Relaxed structures: C2/m CuAl(11-2) on Imm2 Cu2SnTe3(010)

1 cell of CuAl(11-2) on 2 of Cu2SnTe3(010), with [1-10] along [001]; the film is strained by +1.9% and −4.2% in the plane and +1.2% along its normal. The learned potential PET-MAD placed the film on the substrate, for up to three pairs of terminations. DFT then relaxed up to 6 Å on each side of the interface, with the rest of the substrate held and the rest of the film rigid, and the same atoms of each slab alone.

The interface (25 Al, 33 Cu, 4 Sn and 12 Te atoms), relaxed in r2SCAN+rVV10:
74
Lattice="0 6.0386 0 -8.6988 0 0 0 0 38.4" pbc="T T F"
Te -6.535 4.525 6.976
Te -2.185 4.525 6.976
Cu -4.359 5.583 7.685
Cu -0.009 5.583 7.685
Te -4.356 1.366 9.425
Te -0.007 1.366 9.425
Sn -6.532 3.203 9.38
Sn -2.182 3.203 9.38
Cu -4.349 0.004 11.612
Cu 0 0.004 11.612
Te -6.524 4.703 11.731
Te -2.175 4.703 11.731
Te -0.006 1.794 13.398
Cu -6.448 2.961 13.623
Te -4.329 1.548 13.677
Cu -2.236 3.011 13.675
Sn -8.677 0.154 15.575
Te -6.546 4.377 15.808
Te -2.103 4.393 15.904
Sn -4.356 0.296 16.27
Te -8.68 1.633 18.005
Cu -7.395 3.969 18.236
Te -4.253 2.992 18.436
Cu -1.529 3.914 18.513
Cu -7.367 0.094 19.679
Al -4.862 0.724 19.836
Al -1.204 0.009 19.97
Al -5.934 4.349 20.245
Cu -3.342 4.77 20.177
Cu -8.478 3.999 20.446
Al -1.824 2.696 20.736
Al -7.055 1.972 21.148
Cu -4.428 2.73 21.238
Cu -2.969 0.763 21.594
Cu -1.623 4.851 22.24
Al -7.809 5.641 22.22
Al -4.113 4.886 22.623
Cu -6.286 3.636 22.771
Al -0.117 3.177 22.923
Cu -2.683 2.737 23.136
Al -4.852 1.456 23.244
Al -1.251 0.718 23.645
Cu -7.381 1.478 23.689
Cu -5.946 5.573 24.226
Cu -4.526 3.615 24.742
Al -1.969 4.367 24.824
Al -7.057 3.624 25.221
Cu -0.506 2.327 25.357
Al -3.067 1.918 25.517
Cu -5.63 1.508 25.677
Al -7.779 0.21 25.81
Cu -1.624 0.226 26.242
Al -4.198 5.511 26.21
Cu -0.205 4.304 26.763
Cu -7.474 2.335 27.29
Al -4.895 3.115 27.37
Al -1.306 2.366 27.778
Cu -3.477 1.067 27.889
Al -5.996 0.688 28.085
Cu -8.57 0.235 28.196
Al -2.029 4.975 28.346
Al -7.135 4.263 28.685
Cu -4.559 4.998 28.779
Cu -3.208 3.015 29.372
Cu -1.743 1.075 29.823
Al -7.879 1.858 29.84
Al -4.191 0.977 30.442
Cu -6.456 5.861 30.394
Cu -2.746 5.051 30.723
Al -0.232 5.611 30.799
Al -1.238 3.176 30.923
Al -4.962 3.889 31.01
Cu -7.493 3.791 31.182
Cu -6.115 1.872 31.562

The strained slab of C2/m CuAl(11-2) alone (25 Al and 25 Cu atoms), relaxed in r2SCAN+rVV10:
50
Lattice="0 6.0386 0 -8.6988 0 0 0 0 25.6" pbc="T T F"
Cu -7.303 6.021 6.941
Al -1.055 0.083 7.231
Al -4.929 0.624 7.244
Al -5.857 4.162 7.169
Cu -3.31 4.758 7.377
Cu -8.405 3.996 7.638
Al -1.826 2.749 7.726
Al -7.127 1.988 8.156
Cu -4.344 2.731 8.26
Cu -2.927 0.777 8.72
Cu -1.597 4.835 9.337
Al -7.664 5.599 9.395
Al -4.111 4.863 9.73
Cu -6.249 3.572 9.858
Al -0.108 3.156 10.017
Cu -2.655 2.727 10.23
Al -4.835 1.453 10.311
Al -1.206 0.705 10.713
Cu -7.351 1.472 10.795
Cu -5.908 5.553 11.339
Cu -4.507 3.592 11.854
Al -1.948 4.361 11.903
Al -7.034 3.606 12.306
Cu -0.483 2.309 12.442
Al -3.044 1.9 12.602
Cu -5.607 1.489 12.762
Al -7.756 0.191 12.895
Cu -1.6 0.207 13.327
Al -4.175 5.493 13.295
Cu -0.182 4.285 13.848
Cu -7.451 2.317 14.375
Al -4.872 3.096 14.455
Al -1.283 2.348 14.863
Cu -3.453 1.049 14.974
Al -5.973 0.67 15.17
Cu -8.546 0.216 15.281
Al -2.006 4.957 15.431
Al -7.112 4.244 15.77
Cu -4.536 4.98 15.864
Cu -3.184 2.997 16.457
Cu -1.72 1.057 16.908
Al -7.855 1.839 16.925
Al -4.168 0.958 17.526
Cu -6.433 5.842 17.479
Cu -2.723 5.033 17.808
Al -0.209 5.592 17.884
Al -1.215 3.157 18.009
Al -4.939 3.87 18.096
Cu -7.47 3.772 18.267
Cu -6.091 1.854 18.647

The interface (25 Al, 33 Cu, 4 Sn and 12 Te atoms), relaxed in r2SCAN+rVV10:
74
Lattice="0 6.0386 0 -8.6988 0 0 0 0 38.4" pbc="T T F"
Te -6.535 4.525 7.019
Te -2.185 4.525 7.019
Cu -4.359 5.583 7.727
Cu -0.009 5.583 7.727
Sn -6.532 3.203 9.422
Sn -2.182 3.203 9.422
Te -4.356 1.366 9.467
Te -0.007 1.366 9.467
Cu -4.349 0.004 11.654
Cu 0 0.004 11.654
Te -6.524 4.703 11.774
Te -2.175 4.703 11.774
Te -8.691 1.81 13.415
Cu -6.442 2.995 13.697
Cu -2.265 2.953 13.652
Te -4.366 1.52 13.753
Sn -0.052 0.101 15.533
Te -2.161 4.358 15.826
Te -6.592 4.386 15.89
Sn -4.314 0.32 16.406
Te -0.159 1.397 18.046
Cu -7.33 3.586 18.271
Cu -1.357 3.743 18.276
Te -4.376 3.389 18.433
Cu -2.598 1.69 19.24
Cu -1.19 5.744 19.744
Cu -8.587 3.768 20.34
Al -6.113 4.454 20.347
Al -2.391 3.82 20.65
Al -7.141 1.931 20.76
Cu -4.585 2.385 20.837
Cu -0.972 1.656 21.226
Al -3.15 0.355 21.258
Cu -5.695 0.352 21.744
Al -8.244 5.679 21.738
Cu -4.25 4.454 22.253
Cu -2.854 2.512 22.799
Al -0.201 3.269 22.849
Al -5.379 2.497 23.2
Cu -7.506 1.219 23.44
Al -1.385 0.815 23.547
Cu -3.927 0.385 23.72
Al -6.085 5.139 23.84
Al -2.474 4.391 24.23
Cu -8.615 5.157 24.315
Cu -7.176 3.203 24.825
Cu -5.757 1.251 25.388
Al -3.18 2.004 25.42
Al -8.301 1.266 25.819
Cu -1.751 6.007 25.954
Al -4.312 5.598 26.114
Cu -6.875 5.188 26.274
Al -0.325 3.889 26.408
Al -5.412 3.129 26.788
Cu -2.849 3.904 26.835
Cu -1.442 1.941 27.341
Cu -0.002 6.004 27.895
Al -6.204 0.767 28.003
Cu -4.713 4.756 28.432
Al -2.525 6.033 28.38
Al -7.267 4.264 28.636
Cu -1.105 3.946 28.817
Al -3.22 2.615 28.958
Cu -5.703 2.673 29.384
Al -0.082 1.806 29.475
Cu -4.456 0.64 29.95
Cu -3.01 4.728 30.418
Al -0.19 5.468 30.596
Al -5.508 4.674 30.95
Al -6.63 1.1 31.035
Cu -7.658 3.378 30.972
Al -2.349 0.845 31.244
Cu -3.991 2.689 31.328
Al -1.428 3.24 31.441

The strained slab of C2/m CuAl(11-2) alone (25 Al and 25 Cu atoms), relaxed in r2SCAN+rVV10:
50
Lattice="0 6.0386 0 -8.6988 0 0 0 0 25.6" pbc="T T F"
Cu -2.634 1.711 6.743
Cu -1.264 5.715 7.286
Cu -8.634 3.732 7.763
Al -2.477 3.764 7.943
Al -6.16 4.344 7.96
Al -7.152 1.896 8.084
Cu -4.622 2.427 8.131
Al -3.209 0.388 8.626
Cu -0.939 1.665 8.562
Cu -5.681 0.375 9.13
Al -8.235 5.67 9.087
Cu -4.249 4.451 9.619
Cu -2.851 2.509 10.172
Al -0.249 3.265 10.251
Al -5.388 2.498 10.566
Cu -7.536 1.238 10.777
Al -1.395 0.796 10.885
Cu -3.941 0.382 11.095
Al -6.112 5.132 11.2
Al -2.493 4.386 11.608
Cu -8.627 5.157 11.685
Cu -7.184 3.201 12.217
Cu -5.776 1.247 12.754
Al -3.198 2 12.785
Al -8.32 1.262 13.184
Cu -1.769 6.003 13.319
Al -4.33 5.595 13.479
Cu -6.893 5.184 13.639
Al -0.343 3.886 13.773
Al -5.43 3.126 14.154
Cu -2.867 3.901 14.2
Cu -1.46 1.938 14.706
Cu -0.021 6 15.261
Al -6.222 0.763 15.368
Al -2.543 6.03 15.746
Cu -4.731 4.752 15.797
Al -7.285 4.261 16.002
Cu -1.123 3.943 16.183
Al -3.239 2.611 16.323
Cu -5.721 2.67 16.749
Al -0.1 1.803 16.84
Cu -4.474 0.637 17.315
Cu -3.028 4.724 17.783
Al -0.209 5.465 17.961
Cu -7.676 3.375 18.338
Al -5.526 4.67 18.315
Al -6.649 1.096 18.401
Al -2.367 0.842 18.609
Cu -4.01 2.686 18.694
Al -1.447 3.237 18.807

The interface (25 Al, 33 Cu, 4 Sn and 12 Te atoms), relaxed in r2SCAN+rVV10:
74
Lattice="0 6.0386 0 -8.6988 0 0 0 0 38.4" pbc="T T F"
Te -6.535 4.525 7.075
Te -2.185 4.525 7.075
Cu -4.359 5.583 7.784
Cu -0.009 5.583 7.784
Te -4.356 1.366 9.524
Te -0.007 1.366 9.524
Sn -6.532 3.203 9.478
Sn -2.182 3.203 9.478
Cu -4.349 0.004 11.71
Cu 0 0.004 11.71
Te -6.524 4.703 11.83
Te -2.175 4.703 11.83
Te -4.348 1.837 13.438
Cu -2.053 2.938 13.692
Cu -6.618 2.979 13.735
Te -8.676 1.488 13.884
Sn -4.395 0.177 15.578
Te -2.269 4.407 15.806
Te -6.442 4.344 15.929
Sn -0.013 0.155 16.513
Te -4.276 1.449 18.079
Cu -2.763 3.641 18.211
Te -0.109 2.996 18.277
Cu -5.589 3.676 18.32
Cu -0.171 0.61 19.336
Al -4.879 5.466 19.85
Cu -7.497 4.667 19.852
Al -1.465 4.707 20.13
Cu -3.596 3.413 20.47
Al -6.04 2.982 20.674
Al -2.107 1.36 20.817
Cu -8.55 2.538 20.857
Al -7.092 0.508 21.283
Cu -4.571 1.297 21.451
Cu -3.175 5.406 21.896
Cu -1.736 3.447 22.366
Al -7.893 4.206 22.487
Al -4.248 3.437 22.897
Cu -6.459 2.149 23.047
Al -0.308 1.71 23.148
Cu -2.82 1.312 23.372
Al -5.01 0.03 23.495
Cu -7.54 0.038 23.915
Al -1.408 5.311 23.856
Cu -6.1 4.125 24.464
Cu -4.682 2.175 25.014
Al -2.104 2.928 25.046
Al -7.226 2.19 25.445
Cu -0.675 0.893 25.58
Al -3.237 0.484 25.74
Cu -5.8 0.073 25.9
Al -7.948 4.813 26.034
Al -4.368 4.077 26.434
Cu -1.779 4.833 26.466
Cu -0.374 2.869 26.993
Cu -7.644 0.896 27.513
Al -5.077 1.675 27.604
Al -1.461 0.932 28.016
Cu -3.636 5.677 28.083
Al -6.173 5.277 28.301
Cu -0.041 4.858 28.445
Al -2.188 3.546 28.581
Al -7.33 2.84 28.894
Cu -4.71 3.573 28.979
Cu -3.379 1.579 29.604
Cu -1.94 5.67 30.039
Al -7.867 0.403 30.13
Al -4.426 5.627 30.585
Cu -6.58 4.415 30.661
Cu -2.983 3.622 30.937
Al -5.306 2.229 31.01
Al -1.363 1.745 31.076
Al -0.418 4.219 31.05
Cu -7.699 2.373 31.384

The strained slab of C2/m CuAl(11-2) alone (25 Al and 25 Cu atoms), relaxed in r2SCAN+rVV10:
50
Lattice="0 6.0386 0 -8.6988 0 0 0 0 25.6" pbc="T T F"
Cu -0.223 0.481 6.92
Cu -7.54 4.608 7.309
Al -1.379 4.491 7.427
Al -5.102 5.256 7.54
Al -6.079 2.788 7.617
Cu -3.596 3.363 7.767
Al -2.125 1.405 8.051
Cu -8.569 2.549 8.069
Al -7.156 0.539 8.622
Cu -4.584 1.296 8.658
Cu -3.124 5.395 9.107
Cu -1.77 3.433 9.711
Al -7.88 4.162 9.792
Al -4.298 3.443 10.146
Cu -6.446 2.154 10.3
Al -0.323 1.699 10.401
Cu -2.849 1.308 10.592
Al -5.015 0.018 10.727
Al -1.419 5.314 11.127
Cu -7.543 0.035 11.198
Cu -6.1 4.122 11.75
Cu -4.689 2.164 12.273
Al -2.111 2.917 12.305
Al -7.233 2.179 12.703
Cu -0.683 0.882 12.838
Al -3.244 0.473 12.998
Cu -5.807 0.063 13.159
Al -7.955 4.803 13.292
Al -4.375 4.066 13.692
Cu -1.786 4.823 13.724
Cu -0.381 2.859 14.252
Cu -7.651 0.886 14.772
Al -5.084 1.665 14.862
Al -1.468 0.922 15.274
Cu -3.643 5.667 15.342
Al -6.18 5.267 15.559
Cu -0.048 4.848 15.703
Al -2.195 3.536 15.839
Al -7.337 2.829 16.152
Cu -4.717 3.563 16.238
Cu -3.386 1.569 16.862
Cu -1.947 5.66 17.298
Al -7.874 0.393 17.389
Al -4.434 5.617 17.843
Cu -6.587 4.405 17.92
Cu -2.99 3.611 18.195
Al -1.37 1.735 18.334
Al -5.313 2.219 18.269
Al -0.425 4.209 18.308
Cu -7.706 2.363 18.642
